Relaxed structures from a DFT study of these cases:
- bulk wurtzite Al0.67Sc0.33N; ordered alloy with zigzag chains of the rarer cation, stress-free
- bulk rock-salt TiN; stress-free
- a shorted capacitor of wurtzite Al0.67Sc0.33N (0001) between TiN(001) electrodes; 8 cation planes thick, ordered alloy with zigzag chains of the rarer cation, rock-salt TiN strained to fit the film, abrupt single-domain model

They can include metastable forms, forms that only their symmetry keeps from distorting, and reference structures, such as a clean host or a free molecule. Many lattices were held, and may come from another functional. Learned potentials proposed many of the starting structures, and made any amorphous part.

A periodic stack of film and electrode (48 Al, 122 N, 24 Sc and 50 Ti atoms), relaxed in r2SCAN+rVV10 with its third lattice vector free:
244
Lattice="5.6364 0 0 -2.8182 14.7152 0 -1.475 -6.8696 30.8736" pbc="T T T"
N 0.128 3.111 1.803
N 0.026 6.626 1.817
N 2.845 8.094 1.817
N 2.948 11.607 1.801
N 2.972 1.86 1.865
N 0.155 12.857 1.863
N 2.673 4.98 2.028
N -0.143 9.739 2.026
N -0.121 0.001 2.08
Sc 2.017 0.001 2.188
Sc -0.891 4.845 2.337
Sc 1.928 9.874 2.339
Al 4.732 1.689 2.426
Al 1.893 3.271 2.387
Al 1.818 6.628 2.406
Al -1 8.093 2.406
Al -0.923 11.447 2.388
Al 1.914 13.028 2.425
N 4.641 1.799 4.307
N 1.807 3.154 4.289
N 1.749 6.718 4.289
N -1.068 8.004 4.288
N -1.008 11.566 4.288
N 1.825 12.919 4.305
N 2.065 0 4.511
N -0.803 4.897 4.523
N 2.018 9.826 4.519
Sc -0.025 0.001 4.7
Sc 2.736 4.936 4.766
Sc -0.078 9.784 4.768
Al 2.854 1.694 4.851
Al 0.036 3.227 4.89
Al -0.013 6.586 4.883
Al 2.806 8.137 4.882
Al 2.859 11.494 4.89
Al 0.04 13.023 4.853
N 2.922 1.801 6.747
N 0.112 12.915 6.75
N 0.105 3.129 6.772
N 0.079 6.691 6.769
N 2.898 8.034 6.766
N -2.705 11.595 6.77
N -0.126 0.004 6.944
N 2.667 4.922 6.965
N -0.144 9.8 6.961
Sc 1.965 -0.002 7.166
Sc -0.879 4.901 7.217
Sc 1.945 9.826 7.222
Al -0.939 1.676 7.315
Al 1.881 3.229 7.335
Al 1.858 6.597 7.344
Al -0.961 8.132 7.344
Al -0.932 11.489 7.34
Al 1.887 13.044 7.321
N 4.633 -1.775 9.213
N -1.019 1.778 9.205
N 1.804 3.125 9.222
N 1.787 6.698 9.228
N -1.035 8.035 9.225
N -1.004 11.588 9.227
N 2.043 -0.008 9.403
N -0.802 4.906 9.43
N 2.029 9.826 9.428
Sc -0.039 0.006 9.666
Sc 2.743 4.91 9.691
Sc -0.055 9.808 9.699
Al 2.856 -1.68 9.784
Al 2.842 1.67 9.778
Al 0.018 3.218 9.772
Al 0.006 6.593 9.782
Al 2.827 8.144 9.796
Al -2.784 11.503 9.791
N 2.943 -1.794 11.676
N 2.912 1.767 11.668
N 0.092 3.115 11.65
N 0.085 6.696 11.659
N 2.904 8.049 11.681
N -2.694 11.611 11.68
N -0.117 0.013 11.903
N 2.658 4.908 11.931
N -0.123 9.8 11.917
Sc -0.848 4.902 12.104
Sc 1.976 -0.024 12.153
Al -0.949 1.693 12.244
Al 1.851 3.187 12.247
Sc 1.974 9.844 12.161
Al 4.714 -1.671 12.262
Al 1.845 6.624 12.252
Al -0.956 8.117 12.256
Al -0.923 11.493 12.265
N -1.05 1.819 14.125
N 1.754 3.055 14.138
N 1.752 6.758 14.141
N -1.051 7.994 14.133
N 1.828 -3.139 14.154
N 4.646 -1.758 14.152
N -0.769 4.905 14.292
N 2.063 -0.069 14.391
Sc 2.745 4.907 14.409
N 2.063 9.886 14.394
Sc -0.052 0.051 14.561
Sc -0.054 9.765 14.561
Al 2.832 1.641 14.716
Al -0.01 3.24 14.731
Al -0.011 6.57 14.734
Al -2.808 8.172 14.717
Al 0.07 -3.153 14.76
Al 2.889 -1.743 14.76
N 2.591 4.907 16.463
N 2.867 1.728 16.595
N -2.769 8.088 16.594
N 0.17 -2.954 16.682
N 2.987 -1.941 16.682
N -0.151 0.128 16.716
N 0.055 3.16 16.667
N 0.057 6.651 16.67
N -0.149 9.688 16.716
Sc 1.897 -0.135 17.004
Al 1.882 3.259 16.953
Al 1.885 6.556 16.958
Sc 1.9 9.953 17
Sc -1.057 4.907 17.063
Al 1.896 -3.407 17.203
Al -0.924 -1.491 17.205
Al -1.011 1.728 17.211
Al -1.011 8.085 17.208
N 4.513 -3.952 19.246
N 1.7 -3.873 19.158
N -1.118 -1.027 19.162
N -1.13 1.933 19.161
N -1.136 4.902 19.234
N -1.129 7.878 19.157
N 1.695 -0.95 19.256
N 1.694 1.937 19.362
N 1.69 4.902 19.378
N 1.696 7.869 19.351
Ti 0.291 -2.475 19.543
Ti 3.11 -2.428 19.547
Ti 0.282 0.475 19.549
Ti 0.303 3.42 19.502
Ti 0.305 6.381 19.494
Ti 0.286 9.333 19.534
Ti 3.104 0.499 19.595
Ti 3.082 3.433 19.554
Ti -2.552 6.379 19.552
Ti -2.53 9.314 19.585
Ti -1.118 -3.926 21.516
Ti 1.693 -3.916 21.525
Ti -1.117 -0.988 21.538
Ti 1.691 -0.979 21.523
Ti -1.122 1.953 21.538
Ti -1.124 4.9 21.504
Ti 1.694 4.904 21.548
Ti -1.12 7.849 21.531
Ti 1.693 7.852 21.538
N 3.106 -2.454 21.576
N 0.288 -2.449 21.597
N 0.288 0.488 21.601
N 3.102 0.483 21.612
Ti 1.692 1.956 21.563
N -2.533 3.428 21.597
N 0.286 3.431 21.558
N -2.533 6.376 21.59
N 0.287 6.374 21.553
N -2.531 9.321 21.607
N 0.289 9.321 21.572
N -1.126 -3.922 23.685
N 1.698 -3.922 23.677
Ti 3.105 -2.449 23.7
N -1.126 -0.981 23.702
N 1.694 -0.981 23.711
Ti 0.281 0.486 23.742
Ti 3.1 0.485 23.747
N -1.124 1.956 23.706
N 1.689 1.956 23.715
Ti 0.281 3.425 23.703
N -1.121 4.902 23.674
N 1.689 4.9 23.69
Ti 0.283 6.374 23.689
N -1.121 7.848 23.681
N 1.69 7.846 23.702
Ti 0.286 9.32 23.684
Ti 0.286 -2.448 23.779
Ti -2.532 3.427 23.782
Ti -2.532 6.375 23.767
Ti -2.535 9.32 23.763
N 3.106 -5.399 25.822
N 0.281 3.42 25.849
N 0.287 6.378 25.82
N 0.286 -5.4 25.858
Ti -1.138 -3.92 25.864
Ti 1.708 -3.93 25.858
N 0.283 -2.458 25.871
N 3.101 -2.443 25.853
Ti -1.135 -0.974 25.901
Ti 1.69 -0.985 25.913
N 0.276 0.476 25.898
N 3.096 0.499 25.901
Ti -1.127 1.96 25.915
Ti 1.685 1.951 25.893
N -2.535 3.434 25.872
Ti -1.111 4.905 25.858
Ti 1.681 4.898 25.856
N -2.533 6.377 25.859
Ti -1.111 7.847 25.871
Ti 1.685 7.848 25.889
Ti 0.292 -5.406 27.896
N -1.151 -3.931 27.94
N 1.739 -3.934 27.905
Ti 0.295 -2.561 27.937
Ti -2.525 3.539 27.934
N -1.078 4.911 27.902
N 1.665 4.906 27.937
Ti -2.527 6.382 27.894
N -1.157 -0.987 27.964
N 1.659 1.965 27.966
N -1.096 7.846 27.975
N 1.689 -1.019 28.09
N -1.128 1.997 28.081
N -3.946 7.845 28.116
Ti 3.106 -5.362 28.228
Ti 3.127 -2.401 28.233
Ti 0.237 0.4 28.207
Ti -2.584 0.576 28.204
Ti 0.288 6.338 28.23
Ti 0.311 3.374 28.25
N 3.167 -5.131 30.196
N 0.166 0.019 30.203
N -2.651 0.964 30.202
N 0.348 6.108 30.194
N 0.396 -3.601 30.269
N 0.517 3.062 30.347
N -2.421 4.58 30.267
N -2.301 -2.082 30.35
Sc 1.278 -1.796 30.691
Sc -1.543 2.775 30.695
Sc -4.266 7.848 30.715
Al -1.4 -3.669 30.782
Al -1.54 -0.384 30.803
Al 1.28 1.363 30.804
Al 1.42 4.65 30.782
N -2.221 7.847 30.785
Al 1.395 -5.125 30.86
Al -1.424 6.104 30.859
